Relaxed structures: amorphous Fe54Co28B12P6

A learned potential made each cell by melting and quenching, and DFT then relaxed it at 0 K.

A cell of the glass, with its volume free (12 B, 28 Co, 54 Fe and 6 P atoms), relaxed in r2SCAN:
100
Lattice="10.2821 0 0 0 10.2821 0 0 0 10.2821" pbc="T T T"
P 7.296 1.798 0.267
Fe 9.017 0.365 0.378
Co 2.12 5.532 0.732
Co 10.197 6.495 0.704
Co 4.338 10.106 0.748
Fe 2.102 9.605 0.905
Fe 4.295 4.508 0.981
Fe 8.183 8.308 1.01
Fe 0.176 3.963 1.222
Fe 8.359 4.935 1.221
Fe 3.813 7.483 1.187
B 1.576 7.603 1.244
Fe 3.445 1.9 1.344
Fe 0.93 1.567 1.396
Co 6.414 3.506 1.434
Co 6.508 6.336 1.644
Fe 5.836 1.141 1.908
Co 6.023 8.838 1.851
Fe 8.584 2.408 2.202
Fe 2.237 3.73 2.329
Fe 0.052 8.928 2.266
B 5.301 5.095 2.658
Fe 8.929 6.627 2.72
B 4.339 9.039 2.727
B 1.519 0.097 2.842
Fe 1.061 6.364 2.889
Fe 7.799 10.184 2.862
Co 3.36 5.681 2.958
B 7.303 7.93 2.99
B 0.262 2.891 3.094
Fe 2.441 8.387 3.114
Co 3.526 0.421 3.163
Co 4.524 3.095 3.188
B 6.581 2.321 3.372
Co 6.91 4.241 3.535
Fe 5.058 7.249 3.492
Fe 9.954 0.844 3.605
Co 9.209 4.418 3.675
Fe 2.008 2.003 3.866
Fe 5.696 0.652 4.166
Fe 1.178 4.549 4.336
Co 7.245 6.432 4.348
Fe 8.985 8.494 4.297
Fe 4.875 5.054 4.669
Fe 8.118 2.193 4.776
P 0.985 7.809 4.802
Fe 6.578 8.842 4.798
Fe 1.615 10.09 4.922
Fe 4.071 8.97 5.079
Co 0.233 2.648 5.244
P 3.696 1.322 5.314
Fe 9.632 6.252 5.332
Fe 2.788 6.378 5.3
Co 5.594 2.889 5.462
Fe 2.921 3.599 5.672
B 9.278 4.165 5.709
B 9.974 0.8 5.861
Fe 7.183 4.672 5.912
Co 5.489 6.995 5.912
Fe 8.024 0.03 6.151
B 2.069 8.472 6.367
Co 10.216 9.044 6.444
Fe 5.661 0.742 6.501
Co 8.016 7.509 6.517
B 7.215 2.104 6.596
Co 0.685 4.793 6.665
Co 1.377 1.157 6.987
Fe 4.744 4.972 6.96
Fe 3.397 10.053 7.055
Fe 9.148 2.608 7.236
Fe 3.563 7.414 7.355
Fe 5.919 8.816 7.462
Fe 3.86 2.359 7.574
Fe 8.677 5.096 7.638
P 1.529 3.135 7.772
Fe 0.223 7.051 7.833
Co 6.516 3.458 7.917
Co 6.524 6.379 7.938
Fe 2.561 5.235 8.025
Fe 9.771 0.314 8.177
Co 1.593 9.225 8.322
Co 7.374 1.098 8.385
P 4.947 0.428 8.625
Fe 8.131 8.846 8.579
P 4.498 4.05 8.978
Fe 0.285 4.847 9.175
Fe 2.651 0.974 9.317
Fe 3.932 8.745 9.255
Co 0.359 2.221 9.389
Co 4.284 6.221 9.465
Fe 8.406 6.585 9.522
Co 2.008 7.239 9.511
Fe 8.534 3.394 9.622
Fe 6.478 4.97 9.784
B 0.746 0.279 9.893
Fe 5.173 2.183 9.891
Co 6.103 7.677 9.908
Fe 10.251 8.602 9.945
Fe 2.432 3.384 9.994
Co 6.559 9.964 10.108

A cell of the glass, with its volume free (12 B, 28 Co, 54 Fe and 6 P atoms), relaxed in r2SCAN:
100
Lattice="10.2767 0 0 0 10.2767 0 0 0 10.2767" pbc="T T T"
Fe 4.129 10.043 0.015
Co 1.98 8.131 0.114
Co 7.792 7.617 0.408
Co 2.969 1.864 0.537
Fe 9.542 3.869 0.518
Fe 0.111 6.502 0.531
Fe 5.571 6.016 0.712
Fe 2.93 5.805 0.806
Co 5.625 1.66 0.986
Co 0.264 1.326 1.413
Fe 1.629 3.72 1.404
P 6.515 3.843 1.414
P 2.305 0.022 1.701
Fe 8.488 0.023 1.742
Fe 3.81 8.191 1.684
Co 5.879 9.541 1.722
Fe 8.1 5.558 1.815
Fe 4.148 3.637 1.944
Co 0.652 8.968 1.996
Fe 8.1 2.419 2.166
Fe 8.994 7.801 2.505
Fe 4.132 0.805 2.595
B 6.717 0.876 2.577
Co 1.724 6.919 2.556
Co 6.381 7.289 2.58
P 10.177 3.178 2.744
Fe 10.211 5.457 2.945
Fe 4.283 6.149 2.935
Fe 1.926 1.918 3.274
Fe 5.712 2.478 3.409
Fe 6.365 4.943 3.389
Co 2.547 4.546 3.483
Co 7.275 9.234 3.519
Co 4.716 8.772 3.829
B 5.709 0.288 3.914
B 3.772 2.663 3.918
Fe 2.331 9.31 3.858
Fe 9.953 9.965 3.986
Fe 8.491 4.115 4.201
Fe 8.063 6.535 4.437
Co 9.74 1.931 4.497
B 1.31 5.864 4.476
Fe 0.233 7.7 4.531
Fe 7.503 1.245 4.558
Co 2.967 6.969 4.696
Co 3.903 0.708 4.938
B 6.591 3.466 4.9
Fe 4.566 4.477 4.883
Fe 0.702 3.894 4.997
B 9.901 5.776 5.029
Fe 5.555 6.995 5.001
Fe 8.333 8.723 5.401
Fe 1.463 0.879 5.494
Co 2.759 2.881 5.643
B 2.553 4.997 5.604
Fe 6.139 9.767 5.813
Fe 5.35 2.298 6.078
Fe 6.687 5.153 6.149
Co 1.678 8.862 6.087
Co 7.922 2.776 6.246
Co 4.002 8.551 6.254
Fe 8.986 0.534 6.368
Fe 9.247 4.625 6.542
Fe 1.146 6.343 6.543
B 9.98 8.835 6.571
P 6.842 7.747 6.838
Fe 0.257 2.346 6.917
Fe 3.851 6.186 6.891
Fe 9.024 6.922 6.923
P 4.425 0.375 7.132
Fe 4.187 3.962 7.505
Co 1.66 4.159 7.459
B 2.546 7.692 7.555
Co 6.957 1.074 7.669
Fe 0.537 0.099 7.802
Co 2.658 1.757 7.913
Co 6.55 3.602 7.961
Co 8.4 9.061 8.126
Co 5.635 9.108 8.216
Fe 5.887 6.194 8.272
Co 2.876 9.52 8.265
Fe 8.865 3.189 8.442
Fe 0.584 7.982 8.377
Fe 10.017 5.413 8.643
Fe 2.113 6.074 8.821
Fe 4.944 1.766 8.891
B 9.01 7.173 9.117
B 4.101 5.489 9.157
Fe 3.963 7.534 9.232
Fe 9.224 1.031 9.427
Fe 0.89 2.571 9.383
Co 2.966 3.801 9.565
Fe 7.78 5.264 9.562
Fe 1.445 0.13 9.917
Fe 5.277 3.919 9.865
Fe 7.009 10.257 9.904
Co 7.365 2.445 9.992
B 1.122 4.691 9.979
Fe 9.64 9.028 10.238
P 5.773 8.24 10.263

A cell of the glass, with its volume free (12 B, 28 Co, 54 Fe and 6 P atoms), relaxed in r2SCAN:
100
Lattice="10.2807 0 0 0 10.2807 0 0 0 10.2807" pbc="T T T"
Co 3.08 6.962 0.092
Fe 6.192 5.585 0.234
Fe 1.565 9.589 0.335
Fe 6.946 8.212 0.526
Fe 2.473 4.417 0.612
Fe 4.077 9.393 0.639
Fe 2.654 1.582 0.71
Fe 0.931 6.234 0.651
B 1.105 2.855 0.787
Co 4.738 3.196 0.753
Fe 8.66 6.168 0.844
Fe 9.199 10.164 0.79
Fe 8.894 2.254 0.947
P 10.032 8.102 0.864
Fe 6.695 0.293 1.192
P 4.841 7.292 1.402
Co 7.557 4.257 1.633
Co 4.472 5.16 2.044
Co 0.269 4.294 2.116
Fe 0.588 1.411 2.17
Fe 4.53 1.165 2.352
Fe 2.562 8.096 2.408
P 2.528 0.113 2.541
Fe 6.689 2.302 2.511
Fe 8.246 8.183 2.649
Fe 2.812 3.124 2.665
Fe 6.541 6.402 2.68
Fe 0.365 9.38 2.742
B 4.901 3.255 2.818
Fe 5.84 8.858 2.764
Fe 2.324 5.757 2.864
Co 0.069 6.939 2.851
Fe 8.36 0.451 3.132
Fe 8.896 3.001 3.327
B 6.164 0.56 3.425
Fe 8.556 5.533 3.482
Co 6.521 4.262 3.938
Fe 4.31 7.123 3.888
P 0.893 2.889 3.966
Fe 4.217 9.805 4.197
Fe 4.102 4.427 4.384
Fe 0.481 5.024 4.358
Fe 10.136 1.03 4.72
Fe 9.323 8.736 4.695
Fe 1.744 9.756 4.749
Fe 2.704 1.683 4.753
Fe 5.071 2.002 4.766
Co 1.225 7.443 4.865
Fe 7.5 2.007 5.03
B 9.547 6.648 4.991
Co 6.639 9.655 4.952
Fe 7.308 7.273 5.147
B 8.435 0.186 5.504
Co 9.573 3.236 5.649
Fe 2.693 5.773 5.642
Co 5.27 6.076 5.711
Co 3.459 8.117 5.865
Fe 1.801 3.521 6.125
Co 5.989 3.78 6.133
Fe 8.2 5.144 6.13
B 10.016 9.88 6.329
Fe 3.887 0.147 6.528
Co 0.359 5.55 6.541
Fe 6.478 0.745 6.936
Fe 1.229 1.248 6.9
Co 9.873 7.699 6.881
Fe 5.646 8.341 6.875
B 3.165 2.107 6.973
B 1.748 7.072 7.009
Fe 1.61 9.11 6.998
Co 8.1 9.204 7.023
Fe 3.914 4.153 7.096
Fe 9.084 1.328 7.165
Fe 7.547 2.973 7.537
B 7.84 7.295 7.613
Co 3.749 6.562 7.694
Fe 10.111 3.576 7.85
Co 6.399 5.858 7.761
Co 4.85 2.073 8.071
Fe 1.749 5.351 8.474
Co 3.351 8.663 8.482
Fe 10.266 9.858 8.508
B 7.003 8.766 8.641
Fe 2.826 0.64 8.711
P 5.805 3.939 8.679
Co 9.558 5.978 8.664
Fe 2.221 3 8.795
Co 5.439 9.969 8.816
Fe 1.118 7.702 9.005
Co 7.95 0.447 9.132
B 8.823 2.418 9.118
B 7.547 6.604 9.271
Fe 5.286 7.497 9.283
Co 8.82 8.195 9.272
Co 7.997 4.378 9.379
Co 4.131 5.045 9.417
Co 0.389 1.554 9.608
Fe 6.763 2.321 10.046
Co 10.278 4.144 10.046
P 4.724 1.181 10.19

A cell of the glass, with its volume free (12 B, 28 Co, 54 Fe and 6 P atoms), relaxed in r2SCAN:
100
Lattice="10.2795 0 0 0 10.2795 0 0 0 10.2795" pbc="T T T"
Fe 0.454 1.245 0.05
Fe 0.81 3.808 0.081
Co 9.697 7.219 0.099
Fe 8.468 3.016 0.194
Co 3.812 9.326 0.195
Co 3.416 6.883 0.453
B 2.282 0.426 0.729
B 5.165 5.847 0.661
Fe 3.439 4.437 0.783
Co 1.487 8.792 0.937
Fe 4.634 1.626 0.974
B 7.261 9.268 1.03
Fe 6.09 3.939 1.193
Fe 9.217 5.111 1.153
Co 5.951 7.627 1.209
Co 1.357 6.003 1.289
B 8.049 7.512 1.307
Fe 9.312 9.483 1.296
B 9.211 1.415 1.448
Co 2.376 2.327 1.405
Fe 7.077 1.201 1.664
Co 0.212 2.92 2.092
Co 5.588 9.708 2.287
Co 3.272 0.041 2.368
Fe 3.82 7.983 2.399
Fe 0.927 0.582 2.482
Fe 9.819 7.247 2.54
P 4.118 3.25 2.647
Fe 8.263 3.27 2.683
Fe 4.662 5.564 2.734
Fe 7.379 5.825 2.691
Co 2.151 4.306 2.969
Fe 7.681 8.696 3.116
Fe 9.016 0.925 3.432
Fe 9.925 5.022 3.548
P 1.584 6.362 3.461
Co 6.095 3.634 3.629
Fe 1.872 8.614 3.578
P 10.007 9.21 3.595
Fe 4.769 1.347 3.725
Co 5.797 7.359 3.806
Fe 2.429 2.099 3.93
P 6.993 1.592 3.957
B 2.831 0.108 4.304
Fe 0.138 2.714 4.36
Co 4.506 9.195 4.443
Fe 3.487 6.572 4.652
Co 8.463 6.657 4.661
Fe 0.904 0.42 5.147
Fe 3.898 3.832 5.146
Fe 8.084 4.032 5.101
Fe 1.568 4.569 5.295
Fe 6.027 5.502 5.268
Co 0.517 7.408 5.264
Co 8.897 9.297 5.409
Co 6.375 0.031 5.536
Fe 6.925 8.007 5.704
Fe 8.479 1.46 5.77
Fe 6.076 2.605 5.842
Fe 2.649 8.893 5.887
Fe 3.861 1.026 5.997
Co 9.834 5.395 6.247
P 9.959 3.142 6.444
B 7.861 5.7 6.448
Fe 1.968 2.405 6.467
Fe 4.656 7.605 6.52
Fe 2.246 6.397 6.735
B 2.015 0.337 6.913
Fe 0.547 9.084 7.035
Co 4.468 5.38 7.078
B 2.812 4.199 7.187
Fe 8.784 7.498 7.213
Co 4.45 2.957 7.489
Co 6.758 4.182 7.505
Fe 8.486 10.03 7.589
Co 6.282 1.069 7.667
Fe 0.231 1.248 7.82
Fe 6.62 6.47 7.821
Co 6.446 8.908 7.771
Co 4.253 9.681 7.754
Fe 0.877 4.268 7.928
Fe 8.246 2.428 7.975
Co 0.478 6.864 8.108
Fe 2.594 8.16 8.482
Fe 8.928 5.051 8.746
P 4.37 1.273 8.947
Fe 2.204 0.237 8.954
Fe 2.619 5.476 8.999
Fe 2.615 2.81 9.13
B 9.959 2.836 9.06
Fe 5.085 4.619 9.235
Fe 5.039 7.536 9.204
Co 10.227 9.219 9.247
Fe 7.777 8.238 9.518
Co 6.285 2.498 9.591
B 0.513 5.653 9.694
Fe 8.266 0.598 9.853
B 1.451 7.176 9.903
Fe 5.926 10.072 9.927
Fe 7.162 5.9 10.204
